Relaxed structures from a DFT study of an adlayer of EtCp on Mo(110)

They can include metastable forms and reference structures, such as a clean host or a free molecule. Learned potentials proposed many of the starting structures, and made any amorphous part.

A slab (C35H45Mo100), relaxed in rev-vdW-DF2 with the first 50 atoms held:
180
Lattice="13.6343 0 0 -4.5448 12.8545 0 0 0 27.5" pbc="T T F"
Mo 0 0 6
Mo 2.727 0 6
Mo 5.454 0 6
Mo 8.181 0 6
Mo 10.907 0 6
Mo -0.909 2.571 6
Mo 1.818 2.571 6
Mo 4.545 2.571 6
Mo 7.272 2.571 6
Mo 9.998 2.571 6
Mo -1.818 5.142 6
Mo 0.909 5.142 6
Mo 3.636 5.142 6
Mo 6.363 5.142 6
Mo 9.089 5.142 6
Mo -2.727 7.713 6
Mo 0 7.713 6
Mo 2.727 7.713 6
Mo 5.454 7.713 6
Mo 8.181 7.713 6
Mo -3.636 10.284 6
Mo -0.909 10.284 6
Mo 1.818 10.284 6
Mo 4.545 10.284 6
Mo 7.272 10.284 6
Mo 0.909 1.286 8.226
Mo 3.636 1.286 8.226
Mo 6.363 1.286 8.226
Mo 9.089 1.286 8.226
Mo 11.816 1.286 8.226
Mo 0 3.856 8.226
Mo 2.727 3.856 8.226
Mo 5.454 3.856 8.226
Mo 8.181 3.856 8.226
Mo 10.907 3.856 8.226
Mo -0.909 6.427 8.226
Mo 1.818 6.427 8.226
Mo 4.545 6.427 8.226
Mo 7.272 6.427 8.226
Mo 9.999 6.427 8.226
Mo -1.818 8.998 8.226
Mo 0.909 8.998 8.226
Mo 3.636 8.998 8.226
Mo 6.363 8.998 8.226
Mo 9.089 8.998 8.226
Mo -2.727 11.569 8.226
Mo 0 11.569 8.226
Mo 2.727 11.569 8.226
Mo 5.454 11.569 8.226
Mo 8.181 11.569 8.226
Mo 8.15 0.014 10.432
Mo 1.821 2.563 10.425
Mo 3.627 5.129 10.45
Mo 9.088 5.135 10.406
Mo 5.457 7.715 10.428
Mo -3.615 10.285 10.415
Mo 1.798 10.289 10.427
Mo 7.276 10.252 10.43
Mo 0.922 12.842 10.443
Mo 9.073 12.838 10.427
Mo 2.73 0.014 10.483
Mo 10.871 0.006 10.457
Mo -0.88 2.564 10.477
Mo 4.545 2.559 10.461
Mo 7.257 2.564 10.468
Mo 10.021 2.569 10.457
Mo 0.892 5.136 10.463
Mo 6.341 5.152 10.479
Mo 11.81 5.153 10.453
Mo -2.71 7.731 10.453
Mo -0.001 7.7 10.468
Mo 2.72 7.716 10.48
Mo 8.192 7.696 10.461
Mo -0.91 10.287 10.465
Mo 4.526 10.303 10.462
Mo 3.714 1.293 12.558
Mo 10.927 3.794 12.605
Mo -0.036 3.899 12.553
Mo 2.775 3.891 12.602
Mo 8.23 3.901 12.557
Mo 9.993 6.362 12.605
Mo 7.283 6.5 12.57
Mo -1.888 8.976 12.62
Mo 3.671 9.021 12.551
Mo 6.351 9.057 12.553
Mo 5.433 11.579 12.561
Mo 8.187 11.573 12.571
Mo 11.868 1.223 12.695
Mo 0.952 1.334 12.742
Mo 6.401 1.385 12.653
Mo -0.91 6.429 12.679
Mo 1.84 6.394 12.679
Mo 4.586 6.495 12.726
Mo 0.885 9.017 12.673
Mo 9.104 9.017 12.706
Mo 2.686 11.546 12.687
Mo -2.762 11.629 12.658
Mo -0.027 11.588 12.688
Mo 9.099 1.246 12.78
Mo 5.42 3.868 12.782
C 9.264 3.068 14.512
C 2.499 9.795 14.533
C 7.604 1.426 14.622
C 6.904 2.758 14.634
C 3.869 4.196 14.647
C 2.61 5.026 14.616
C 8.787 7.093 14.568
C 9.213 11.801 14.609
C 7.997 12.683 14.6
C 13.051 1.228 14.688
C 7.981 3.785 14.691
C 4.995 5.166 14.744
C 3.048 6.444 14.69
H -0.329 6.574 14.655
C -2.503 7.232 14.683
C 10.564 8.642 14.668
C -3.247 12.702 14.672
C 10.003 6.319 14.771
C 9.08 8.523 14.789
C 1.172 9.187 14.786
H 3.415 9.245 14.82
C 0.263 10.332 14.827
C 0.865 1.229 14.926
C 9.067 1.621 14.859
H 10.212 3.524 14.871
C 4.486 6.521 14.928
H 7.811 6.684 14.886
C 2.44 11.231 14.853
C 1.017 11.567 14.95
H 2.406 7.201 15.141
H -2.319 12.367 15.148
H 7.161 0.616 15.188
H 12.464 2.031 15.152
H 1.768 4.708 15.236
H 9.193 10.918 15.249
H 7.139 12.369 15.199
H 3.878 3.315 15.297
H 5.92 4.92 15.266
H 10.034 5.381 15.316
H -2.588 9.406 15.292
H -0.738 10.255 15.252
H 5.221 0.824 15.417
H 6.082 2.849 15.356
H 7.904 4.646 15.36
C -1.197 6.874 15.353
H 1.034 8.344 15.464
H 8.505 9.106 15.516
H 3.219 11.699 15.457
H 4.975 8.516 15.638
H -0.797 7.791 15.813
H -0.656 12.604 15.767
C 0.44 12.676 15.807
H -1.524 4.792 15.918
H 6.217 7.311 15.902
C 5.125 7.462 15.924
H 2.555 2.055 15.954
H 1.104 3.066 15.999
C 9.679 1.084 16.133
H 10.769 1.235 16.115
C 1.459 2.025 16.057
H 4.976 12.845 16.182
C -1.262 5.752 16.391
H -0.279 5.626 16.87
H -2.004 5.974 17.173
C 4.607 7.226 17.35
C 0.879 12.556 17.275
C 1.091 1.438 17.429
H 8.015 1.633 17.448
C 9.107 1.755 17.391
H 9.321 2.835 17.388
H 3.528 7.432 17.416
H 1.968 12.667 17.381
H 1.458 0.405 17.527
H -0.001 1.419 17.568
H 4.769 6.181 17.657
H 0.603 11.573 17.687
H 4.942 0.479 17.888
H 5.122 7.879 18.07
H 1.529 2.034 18.244
H 9.548 1.325 18.303

A slab (C35H45Mo100), relaxed in rev-vdW-DF2 with the first 50 atoms held:
180
Lattice="13.6343 0 0 -4.5448 12.8545 0 0 0 27.5" pbc="T T F"
Mo 0 0 6
Mo 2.727 0 6
Mo 5.454 0 6
Mo 8.181 0 6
Mo 10.907 0 6
Mo -0.909 2.571 6
Mo 1.818 2.571 6
Mo 4.545 2.571 6
Mo 7.272 2.571 6
Mo 9.998 2.571 6
Mo -1.818 5.142 6
Mo 0.909 5.142 6
Mo 3.636 5.142 6
Mo 6.363 5.142 6
Mo 9.089 5.142 6
Mo -2.727 7.713 6
Mo 0 7.713 6
Mo 2.727 7.713 6
Mo 5.454 7.713 6
Mo 8.181 7.713 6
Mo -3.636 10.284 6
Mo -0.909 10.284 6
Mo 1.818 10.284 6
Mo 4.545 10.284 6
Mo 7.272 10.284 6
Mo 0.909 1.286 8.226
Mo 3.636 1.286 8.226
Mo 6.363 1.286 8.226
Mo 9.089 1.286 8.226
Mo 11.816 1.286 8.226
Mo 0 3.856 8.226
Mo 2.727 3.856 8.226
Mo 5.454 3.856 8.226
Mo 8.181 3.856 8.226
Mo 10.907 3.856 8.226
Mo -0.909 6.427 8.226
Mo 1.818 6.427 8.226
Mo 4.545 6.427 8.226
Mo 7.272 6.427 8.226
Mo 9.999 6.427 8.226
Mo -1.818 8.998 8.226
Mo 0.909 8.998 8.226
Mo 3.636 8.998 8.226
Mo 6.363 8.998 8.226
Mo 9.089 8.998 8.226
Mo -2.727 11.569 8.226
Mo 0 11.569 8.226
Mo 2.727 11.569 8.226
Mo 5.454 11.569 8.226
Mo 8.181 11.569 8.226
Mo 8.152 0.018 10.435
Mo 1.821 2.555 10.415
Mo 3.623 5.13 10.45
Mo 9.108 5.149 10.404
Mo 5.449 7.72 10.42
Mo -0.896 10.278 10.435
Mo 1.804 10.288 10.431
Mo 7.268 10.266 10.431
Mo 0.923 12.846 10.443
Mo 9.07 12.852 10.422
Mo 2.727 0.002 10.476
Mo 10.877 0.006 10.469
Mo -0.887 2.559 10.47
Mo 4.536 2.562 10.465
Mo 7.251 2.568 10.465
Mo 10.012 2.569 10.455
Mo 0.892 5.131 10.456
Mo 11.805 5.148 10.46
Mo 6.341 5.158 10.477
Mo -2.706 7.72 10.457
Mo -0.006 7.703 10.481
Mo 2.719 7.718 10.478
Mo 8.19 7.699 10.457
Mo 4.527 10.31 10.467
Mo 9.993 10.286 10.456
Mo -0.03 3.841 12.524
Mo 8.213 3.941 12.527
Mo 7.256 6.461 12.537
Mo 6.353 9.02 12.546
Mo 3.68 1.292 12.558
Mo 10.889 3.8 12.596
Mo 2.752 3.882 12.61
Mo -1.853 8.992 12.647
Mo 3.677 9.03 12.553
Mo 8.165 11.539 12.644
Mo -2.687 11.584 12.571
Mo 5.437 11.59 12.565
Mo 11.837 1.243 12.681
Mo 0.917 1.262 12.739
Mo 6.406 1.4 12.662
Mo -0.926 6.357 12.696
Mo 1.853 6.402 12.662
Mo 9.995 6.418 12.657
Mo 4.577 6.481 12.722
Mo 0.904 9.027 12.679
Mo 9.091 8.984 12.665
Mo -0.003 11.609 12.666
Mo 2.697 11.561 12.696
Mo 9.08 1.272 12.799
Mo 5.404 3.845 12.806
H -0.357 5.443 14.446
C 9.2 3.17 14.483
C 7.591 1.478 14.625
C 6.836 2.789 14.632
C 2.577 5.043 14.621
C 2.533 9.823 14.577
C -3.582 12.436 14.619
C 12.996 1.261 14.727
C 7.891 3.851 14.653
C 3.821 4.189 14.662
C 3.038 6.454 14.704
C 9.404 7.719 14.697
C 10.367 8.853 14.671
C 8.739 11.749 14.745
C 7.734 12.817 14.68
H 10.12 3.672 14.847
C 4.958 5.144 14.756
C -2.081 6.808 14.834
C -1.923 8.262 14.771
C 1.183 9.253 14.793
C 0.316 10.432 14.787
C 0.805 1.024 14.894
C 9.044 1.728 14.873
C 4.474 6.504 14.931
C 10.146 6.479 14.889
H 3.433 9.249 14.861
C 2.51 11.262 14.875
C 1.099 11.643 14.921
H -2.664 11.947 14.995
H 2.401 7.23 15.131
H 8.395 7.826 15.105
H 6.762 12.678 15.149
H 7.182 0.666 15.213
H 12.552 2.148 15.188
H 1.73 4.734 15.243
H 10.155 9.769 15.223
H -0.693 10.422 15.195
H 3.81 3.314 15.319
H 7.796 4.725 15.305
H 5.875 4.896 15.289
C -0.941 5.981 15.317
H 5.237 0.902 15.371
H 6.053 2.848 15.402
H 9.736 5.614 15.409
H -1.177 8.706 15.43
H 8.582 10.906 15.422
H 3.308 11.741 15.443
H 0.989 8.422 15.479
H 5.078 8.502 15.547
H -0.625 12.644 15.65
C 0.469 12.748 15.749
H 2.676 1.595 15.765
H 11.714 4.098 15.825
H -0.18 6.647 15.754
H 6.271 7.242 15.793
H 1.411 2.816 15.891
C 5.188 7.452 15.865
C 1.599 1.732 15.96
C 9.623 1.299 16.205
H 10.707 1.494 16.225
H 9.5 0.207 16.329
C -1.281 4.859 16.294
H -0.369 4.355 16.647
H -1.816 5.263 17.167
C 0.846 12.639 17.234
H 9.148 3.112 17.332
C 4.723 7.291 17.319
C 1.263 1.234 17.374
H 7.886 1.866 17.417
C 8.975 2.026 17.394
H 3.658 7.551 17.421
H 1.927 12.781 17.384
H 1.485 0.16 17.476
H 0.194 1.376 17.598
H 0.581 11.649 17.634
H 4.849 6.251 17.658
H 4.862 0.548 17.825
H 5.297 7.945 17.992
H 1.847 1.776 18.135
H 9.393 1.67 18.347

A slab (C35H45Mo100), relaxed in rev-vdW-DF2 with the first 50 atoms held:
180
Lattice="13.6343 0 0 -4.5448 12.8545 0 0 0 27.5" pbc="T T F"
Mo 0 0 6
Mo 2.727 0 6
Mo 5.454 0 6
Mo 8.181 0 6
Mo 10.907 0 6
Mo -0.909 2.571 6
Mo 1.818 2.571 6
Mo 4.545 2.571 6
Mo 7.272 2.571 6
Mo 9.998 2.571 6
Mo -1.818 5.142 6
Mo 0.909 5.142 6
Mo 3.636 5.142 6
Mo 6.363 5.142 6
Mo 9.089 5.142 6
Mo -2.727 7.713 6
Mo 0 7.713 6
Mo 2.727 7.713 6
Mo 5.454 7.713 6
Mo 8.181 7.713 6
Mo -3.636 10.284 6
Mo -0.909 10.284 6
Mo 1.818 10.284 6
Mo 4.545 10.284 6
Mo 7.272 10.284 6
Mo 0.909 1.286 8.226
Mo 3.636 1.286 8.226
Mo 6.363 1.286 8.226
Mo 9.089 1.286 8.226
Mo 11.816 1.286 8.226
Mo 0 3.856 8.226
Mo 2.727 3.856 8.226
Mo 5.454 3.856 8.226
Mo 8.181 3.856 8.226
Mo 10.907 3.856 8.226
Mo -0.909 6.427 8.226
Mo 1.818 6.427 8.226
Mo 4.545 6.427 8.226
Mo 7.272 6.427 8.226
Mo 9.999 6.427 8.226
Mo -1.818 8.998 8.226
Mo 0.909 8.998 8.226
Mo 3.636 8.998 8.226
Mo 6.363 8.998 8.226
Mo 9.089 8.998 8.226
Mo -2.727 11.569 8.226
Mo 0 11.569 8.226
Mo 2.727 11.569 8.226
Mo 5.454 11.569 8.226
Mo 8.181 11.569 8.226
Mo 8.149 0.017 10.43
Mo 1.819 2.562 10.42
Mo 9.106 5.143 10.406
Mo -2.702 7.729 10.447
Mo 5.457 7.714 10.413
Mo -3.63 10.277 10.445
Mo 1.803 10.287 10.432
Mo 7.276 10.254 10.418
Mo 0.913 12.844 10.436
Mo 9.074 12.837 10.43
Mo 2.724 0.006 10.488
Mo 10.875 -0.001 10.465
Mo -0.881 2.561 10.469
Mo 4.543 2.562 10.466
Mo 7.258 2.567 10.467
Mo 10.019 2.565 10.457
Mo 0.884 5.145 10.467
Mo 3.625 5.128 10.453
Mo 11.807 5.146 10.454
Mo 6.348 5.151 10.481
Mo 0.008 7.712 10.474
Mo 2.725 7.713 10.478
Mo 8.195 7.693 10.462
Mo -0.903 10.295 10.462
Mo 4.534 10.305 10.456
Mo -0.035 3.892 12.537
Mo 8.222 3.907 12.541
Mo 7.252 6.444 12.538
Mo 3.683 8.995 12.538
Mo 6.369 9.016 12.537
Mo 3.702 1.284 12.553
Mo 10.927 3.798 12.578
Mo 2.764 3.891 12.602
Mo 9.986 6.374 12.645
Mo -1.86 8.975 12.609
Mo 8.202 11.549 12.584
Mo 2.709 11.566 12.634
Mo 5.449 11.565 12.554
Mo 11.85 1.216 12.69
Mo 0.935 1.334 12.735
Mo 6.401 1.383 12.663
Mo 1.813 6.393 12.689
Mo -0.935 6.462 12.718
Mo 4.581 6.482 12.719
Mo 0.938 9.045 12.697
Mo 9.115 8.967 12.657
Mo -2.759 11.618 12.675
Mo 0.012 11.61 12.696
Mo 9.105 1.268 12.783
Mo 5.41 3.828 12.807
C 9.17 3.106 14.549
C 2.579 9.69 14.543
C 7.581 1.393 14.637
C 6.808 2.692 14.646
C 3.833 4.18 14.646
C 2.589 5.039 14.611
C -1.793 7.785 14.633
C -3.04 8.646 14.597
C 9.221 11.82 14.617
C 7.982 12.671 14.603
C 12.994 1.228 14.68
C 7.85 3.763 14.673
C 4.971 5.129 14.745
C 3.053 6.446 14.711
C 9.456 7.692 14.664
C 2.725 11.142 14.748
C -3.262 12.765 14.683
C -2.227 6.386 14.81
H 3.432 9.04 14.809
C 1.336 11.626 14.8
C 0.802 1.273 14.927
C 9.028 1.656 14.875
H 10.074 3.612 14.933
C 9.966 6.361 14.887
C 4.492 6.492 14.927
C 1.211 9.282 14.895
C 0.447 10.503 15.024
H 12.381 2.017 15.132
H 8.475 7.978 15.06
H 7.183 0.575 15.23
H 1.747 4.731 15.235
H 2.418 7.207 15.167
H -0.959 8.122 15.247
H 7.127 12.341 15.199
H -2.318 12.496 15.159
H 1.069 12.601 15.199
H 3.824 3.305 15.303
H 7.725 4.64 15.315
H 5.883 4.872 15.281
H -0.322 5.517 15.324
H -3.068 9.503 15.274
H 9.21 10.938 15.266
H 6.011 2.737 15.402
H 11.978 4.373 15.38
H 9.407 5.57 15.38
H -1.675 10.752 15.419
H 3.526 11.56 15.363
H 0.969 8.393 15.481
C -1.383 5.417 15.619
H 5.113 8.48 15.57
H 6.302 7.209 15.78
H 1.025 3.144 15.949
C 5.221 7.423 15.868
H 2.453 2.101 16.012
C -0.735 10.621 15.969
H 9.598 0.015 16.147
C 9.668 1.117 16.136
H 10.743 1.355 16.137
C 1.352 2.098 16.058
H -0.836 9.666 16.509
H -0.607 12.741 16.541
C -0.591 11.742 17.004
C -1.523 5.662 17.13
C 4.77 7.241 17.324
C 0.895 1.569 17.426
C 9.028 1.688 17.41
H 9.112 2.786 17.431
H -1.23 6.69 17.393
H 3.707 7.503 17.441
H 7.959 1.434 17.466
H -0.201 1.61 17.517
H 11.071 5.515 17.457
H 1.202 0.521 17.567
H 4.896 6.196 17.646
H 0.351 11.649 17.565
H -0.882 4.968 17.696
H -1.424 11.699 17.723
H 5.353 7.883 18.002
H 1.328 2.164 18.245
H 9.52 1.292 18.311

A slab (C42H54Mo100), relaxed in rev-vdW-DF2 with the first 50 atoms held:
196
Lattice="13.6343 0 0 -4.5448 12.8545 0 0 0 27.5" pbc="T T F"
Mo 0 0 6
Mo 2.727 0 6
Mo 5.454 0 6
Mo 8.181 0 6
Mo 10.907 0 6
Mo -0.909 2.571 6
Mo 1.818 2.571 6
Mo 4.545 2.571 6
Mo 7.272 2.571 6
Mo 9.998 2.571 6
Mo -1.818 5.142 6
Mo 0.909 5.142 6
Mo 3.636 5.142 6
Mo 6.363 5.142 6
Mo 9.089 5.142 6
Mo -2.727 7.713 6
Mo 0 7.713 6
Mo 2.727 7.713 6
Mo 5.454 7.713 6
Mo 8.181 7.713 6
Mo -3.636 10.284 6
Mo -0.909 10.284 6
Mo 1.818 10.284 6
Mo 4.545 10.284 6
Mo 7.272 10.284 6
Mo 0.909 1.286 8.226
Mo 3.636 1.286 8.226
Mo 6.363 1.286 8.226
Mo 9.089 1.286 8.226
Mo 11.816 1.286 8.226
Mo 0 3.856 8.226
Mo 2.727 3.856 8.226
Mo 5.454 3.856 8.226
Mo 8.181 3.856 8.226
Mo 10.907 3.856 8.226
Mo -0.909 6.427 8.226
Mo 1.818 6.427 8.226
Mo 4.545 6.427 8.226
Mo 7.272 6.427 8.226
Mo 9.999 6.427 8.226
Mo -1.818 8.998 8.226
Mo 0.909 8.998 8.226
Mo 3.636 8.998 8.226
Mo 6.363 8.998 8.226
Mo 9.089 8.998 8.226
Mo -2.727 11.569 8.226
Mo 0 11.569 8.226
Mo 2.727 11.569 8.226
Mo 5.454 11.569 8.226
Mo 8.181 11.569 8.226
Mo 8.187 0.011 10.439
Mo 1.816 2.554 10.411
Mo 3.624 5.132 10.441
Mo 9.104 5.151 10.39
Mo -2.705 7.731 10.441
Mo 5.424 7.717 10.434
Mo -3.631 10.274 10.443
Mo 1.819 10.291 10.439
Mo 7.259 10.274 10.431
Mo 9.073 12.834 10.428
Mo 0.926 12.853 10.414
Mo 10.875 0.015 10.47
Mo -0.882 2.56 10.474
Mo 4.547 2.562 10.456
Mo 7.259 2.567 10.456
Mo 10.022 2.557 10.465
Mo 0.873 5.138 10.451
Mo 11.803 5.138 10.452
Mo 6.327 5.163 10.483
Mo 0.003 7.701 10.457
Mo 2.722 7.712 10.492
Mo 8.182 7.701 10.452
Mo -0.899 10.291 10.46
Mo 4.558 10.279 10.471
Mo -1.804 12.851 10.496
Mo -0.044 3.899 12.543
Mo 8.215 3.921 12.479
Mo 7.238 6.429 12.536
Mo 8.19 11.582 12.545
Mo 3.712 1.292 12.565
Mo 10.915 3.795 12.587
Mo 2.753 3.865 12.55
Mo 9.973 6.377 12.617
Mo -1.858 8.96 12.607
Mo 6.446 9.024 12.576
Mo 9.12 8.974 12.647
Mo 2.705 11.561 12.552
Mo 11.866 1.248 12.694
Mo 0.969 1.334 12.728
Mo 6.391 1.411 12.655
Mo -0.943 6.447 12.703
Mo 1.803 6.38 12.672
Mo 0.898 9.023 12.673
Mo 3.621 9.059 12.658
Mo -2.752 11.607 12.653
Mo 5.377 11.554 12.743
Mo 9.08 1.26 12.82
Mo 5.396 3.862 12.849
Mo 4.54 6.477 12.795
Mo 0.021 11.671 12.784
C 5.234 9.675 14.396
C 9.084 3.231 14.495
H 4.372 8.931 14.49
C 7.526 1.498 14.64
C 6.718 2.779 14.621
C 7.742 3.871 14.604
C 3.708 4.079 14.631
C 2.439 4.893 14.569
C -1.806 7.697 14.626
C 9.455 7.673 14.611
C -3.019 8.607 14.577
C 2.103 9.944 14.56
C 1.763 11.41 14.568
C 9.177 11.827 14.568
C -3.244 12.677 14.638
C 8.013 12.776 14.558
C 13.124 1.286 14.666
C 2.851 6.319 14.669
C 4.823 5.061 14.759
C 11.355 6.314 14.805
C 0.933 1.217 14.925
C 8.961 1.797 14.889
H 9.972 3.752 14.892
C 9.918 6.334 14.86
H 6.518 7.946 14.92
C 6.454 9.038 14.929
C 0.841 9.245 14.853
C 4.28 6.412 15
H 8.473 7.973 14.969
C -0.187 10.251 15
C 0.356 11.578 14.991
H 12.561 2.098 15.143
H 1.579 4.55 15.149
H 2.189 7.054 15.142
C 5.138 10.964 15.097
H 2.477 12.064 15.065
H -2.312 12.294 15.062
H 7.135 12.509 15.138
H 7.596 4.763 15.222
H 2.941 9.647 15.196
H 9.093 10.938 15.198
H 4.204 11.508 15.214
H 7.114 0.719 15.279
H 3.71 3.188 15.263
H 9.319 5.572 15.349
H -0.99 7.993 15.28
H -3.027 9.453 15.278
H 5.961 2.8 15.42
H 11.893 4.293 15.389
H 5.687 4.824 15.381
H -0.399 5.428 15.369
H 0.814 8.303 15.401
H -1.174 10.046 15.411
H 4.766 0.775 15.645
C -1.468 5.336 15.634
C 6.913 9.816 16.049
C 0.009 12.618 16.037
C 1.504 1.927 16.125
H 2.603 1.91 16.092
H 1.2 2.985 16.118
C 6.122 10.95 16.137
C 9.58 1.382 16.205
H 10.679 1.474 16.155
C 4.639 7.05 16.333
H -1.067 12.59 16.259
H 9.361 0.322 16.385
H 4.377 8.122 16.363
H 5.728 6.996 16.494
H 8.939 9.286 16.588
H 6.221 11.715 16.906
C -1.648 5.583 17.14
C 7.946 9.394 17.057
H 1.851 12.463 17.228
H 9.292 3.273 17.28
C 1.03 1.281 17.437
C 9.05 2.205 17.39
H 10.936 5.449 17.439
H 2.845 6.412 17.419
H -1.351 6.609 17.409
H 7.698 8.375 17.413
C 0.761 12.394 17.359
H 1.343 0.227 17.495
H -0.068 1.306 17.514
H 7.954 2.119 17.47
H 4.198 5.262 17.517
C 3.94 6.333 17.5
H -1.031 4.884 17.725
H 0.537 11.397 17.77
H 8.385 11.343 17.933
H 5.009 0.292 18.107
H 1.447 1.808 18.309
H 9.488 1.855 18.338
C 8.078 10.335 18.254
H 4.242 6.774 18.462
H 7.125 10.431 18.797
H 8.834 9.962 18.959

A slab (C42H54Mo100), relaxed in rev-vdW-DF2 with the first 50 atoms held:
196
Lattice="13.6343 0 0 -4.5448 12.8545 0 0 0 27.5" pbc="T T F"
Mo 0 0 6
Mo 2.727 0 6
Mo 5.454 0 6
Mo 8.181 0 6
Mo 10.907 0 6
Mo -0.909 2.571 6
Mo 1.818 2.571 6
Mo 4.545 2.571 6
Mo 7.272 2.571 6
Mo 9.998 2.571 6
Mo -1.818 5.142 6
Mo 0.909 5.142 6
Mo 3.636 5.142 6
Mo 6.363 5.142 6
Mo 9.089 5.142 6
Mo -2.727 7.713 6
Mo 0 7.713 6
Mo 2.727 7.713 6
Mo 5.454 7.713 6
Mo 8.181 7.713 6
Mo -3.636 10.284 6
Mo -0.909 10.284 6
Mo 1.818 10.284 6
Mo 4.545 10.284 6
Mo 7.272 10.284 6
Mo 0.909 1.286 8.226
Mo 3.636 1.286 8.226
Mo 6.363 1.286 8.226
Mo 9.089 1.286 8.226
Mo 11.816 1.286 8.226
Mo 0 3.856 8.226
Mo 2.727 3.856 8.226
Mo 5.454 3.856 8.226
Mo 8.181 3.856 8.226
Mo 10.907 3.856 8.226
Mo -0.909 6.427 8.226
Mo 1.818 6.427 8.226
Mo 4.545 6.427 8.226
Mo 7.272 6.427 8.226
Mo 9.999 6.427 8.226
Mo -1.818 8.998 8.226
Mo 0.909 8.998 8.226
Mo 3.636 8.998 8.226
Mo 6.363 8.998 8.226
Mo 9.089 8.998 8.226
Mo -2.727 11.569 8.226
Mo 0 11.569 8.226
Mo 2.727 11.569 8.226
Mo 5.454 11.569 8.226
Mo 8.181 11.569 8.226
Mo 4.533 2.585 10.45
Mo 7.283 2.583 10.384
Mo 0.917 5.13 10.432
Mo 3.623 5.148 10.421
Mo 2.739 7.691 10.43
Mo -0.923 10.277 10.426
Mo -4.54 12.843 10.437
Mo 6.369 12.847 10.383
Mo 2.705 0.005 10.456
Mo -0.896 2.59 10.466
Mo 1.821 2.575 10.464
Mo 9.987 2.584 10.453
Mo -1.81 5.152 10.471
Mo 6.346 5.159 10.482
Mo 9.111 5.165 10.461
Mo -0.018 7.724 10.478
Mo 5.455 7.71 10.478
Mo 8.171 7.729 10.468
Mo 10.904 7.717 10.464
Mo -3.61 10.259 10.471
Mo 1.824 10.28 10.452
Mo 4.541 10.275 10.465
Mo 7.261 10.291 10.476
Mo 0.911 12.846 10.46
Mo 3.661 12.829 10.473
Mo 11.771 1.219 12.488
Mo 6.412 1.302 12.517
Mo 9.117 1.268 12.54
Mo 5.431 3.853 12.544
Mo -0.887 6.389 12.545
Mo 0.987 9.02 12.544
Mo 3.621 9.032 12.543
Mo 8.135 3.81 12.623
Mo 1.804 6.436 12.621
Mo 9.07 9.047 12.562
Mo -2.744 11.54 12.558
Mo 0.031 11.587 12.579
Mo 8.204 11.571 12.587
Mo 3.629 1.25 12.743
Mo -0.084 3.777 12.679
Mo 2.713 3.876 12.668
Mo 9.951 6.329 12.671
Mo 7.299 6.447 12.691
Mo 5.419 11.598 12.67
Mo 0.926 1.272 12.794
Mo 10.927 3.896 12.808
Mo 4.539 6.39 12.792
Mo 6.355 8.969 12.766
Mo 2.628 11.688 12.889
Mo -1.742 9.033 12.959
C 12.824 0.568 14.418
C 5.517 1.604 14.539
C 4.638 9.297 14.526
C 4.29 10.752 14.477
C 11.744 1.578 14.609
C 0.253 2.639 14.644
C 12.397 2.925 14.637
C 4.369 4.68 14.568
C 7.643 5.149 14.577
C 10.391 8.927 14.578
C 1.023 12.066 14.647
C -0.415 12.589 14.604
C 6.457 0.408 14.688
C 9.413 3.652 14.699
C 10.01 5.011 14.68
C 2.106 5.215 14.674
C 2.893 6.467 14.652
H 9.271 8.862 14.659
C 4.149 1.171 14.818
C 7.979 3.761 14.794
C 3.024 4.092 14.776
C 8.855 6 14.763
C -2.489 10.155 14.767
H -2.954 11.154 14.845
H 8.101 12.385 14.761
C 0.485 1.18 14.872
H 6.681 5.527 14.931
C 4.323 6.138 14.922
C -2.326 7.838 14.87
H 3.281 11.012 14.867
H 5.219 4.137 14.997
H 11.065 6.802 15.019
H 3.918 8.608 14.981
C 6.019 9.216 15.024
C 5.462 11.471 15.017
H 5.83 2.505 15.054
H 1.12 5.161 15.134
H 2.491 7.371 15.116
H -1.196 12.067 15.145
H 9.904 2.816 15.191
C -1.173 9.783 15.209
H 10.921 1.347 15.291
H 7.373 3.048 15.338
H 0.874 3.29 15.257
H 0.266 6.762 15.319
C -1.09 8.386 15.301
H 12.083 3.617 15.433
H 10.83 5.177 15.393
C 6.436 10.514 15.413
H 1.221 11.289 15.402
H 5.435 12.482 15.418
H 2.842 3.272 15.468
H 6.398 8.318 15.5
H -0.379 10.432 15.549
H 8.234 1.237 15.647
H 3.558 1.641 15.602
C 7.414 0.533 15.876
H 7.86 7.436 16.026
C 0.002 7.617 15.957
H 0.902 8.25 16.033
H 8.509 10.385 16.015
C 8.738 6.775 16.088
H 3.358 12.423 16.067
C 1.019 0.714 16.21
H -3.531 12.465 16.238
C 4.824 6.513 16.315
H 9.588 7.435 16.288
H 2.067 1.015 16.35
H 5.916 6.393 16.397
C 7.543 10.757 16.398
H 4.618 7.576 16.515
H 7.66 11.836 16.57
H 6.31 1.97 17.137
C 6.717 0.948 17.181
H 7.701 5.2 17.235
H 12.768 0.99 17.301
H 4.413 4.612 17.334
C 8.583 5.852 17.309
H -1.286 6.449 17.282
C -0.41 7.115 17.347
H 5.879 0.269 17.406
C 0.2 1.247 17.396
H 9.464 5.202 17.428
C 4.168 5.681 17.429
H 3.071 5.775 17.403
H 0.267 2.344 17.458
H 7.183 8.989 17.65
C 7.244 10.082 17.748
H 0.411 6.549 17.812
H 7.423 0.906 18.024
H -0.673 7.951 18.012
H 8.485 6.452 18.228
H 6.287 10.438 18.157
H 0.568 0.831 18.346
H 4.516 6.021 18.416
H 8.037 10.316 18.474
